Relaxed structures from a DFT study of gaseous SiHMeCl; name: chlorohydrido(methyl)silicon

They can include metastable forms and fragments. An ion may have rearranged or come apart. Learned potentials proposed many of the starting structures.

The neutral form of SiHMeCl (1 C, 1 Cl, 4 H and 1 Si atoms, doublet), relaxed in ωB97X-D3(BJ):
7
pbc="F F F"
Si -0.178 -0.303 -1.028
H 0.834 0.385 -1.876
C -0.256 0.436 0.687
H 0.722 0.352 1.169
H -0.992 -0.085 1.302
H -0.53 1.493 0.631
Cl 0.4 -2.278 -0.883

The cation of SiHMeCl (1 C, 1 Cl, 4 H and 1 Si atoms, charge +1, singlet), relaxed in ωB97X-D3(BJ):
7
pbc="F F F"
Si 0.403 -0.367 -0.758
H 1.246 0.35 -1.722
C -0.349 0.431 0.682
H 0.456 0.782 1.341
H -1.006 -0.245 1.231
H -0.902 1.319 0.354
Cl 0.153 -2.27 -1.128

The anion of SiHMeCl (1 C, 1 Cl, 4 H and 1 Si atoms, charge -1, singlet), relaxed in ωB97X-D3(BJ):
7
pbc="F F F"
Si 1.065 -0.114 -0.684
H 0.213 0.222 -1.919
C -0.257 0.448 0.619
H 0.046 0.152 1.63
H -1.254 0.039 0.424
H -0.321 1.545 0.602
Cl 0.508 -2.292 -0.672
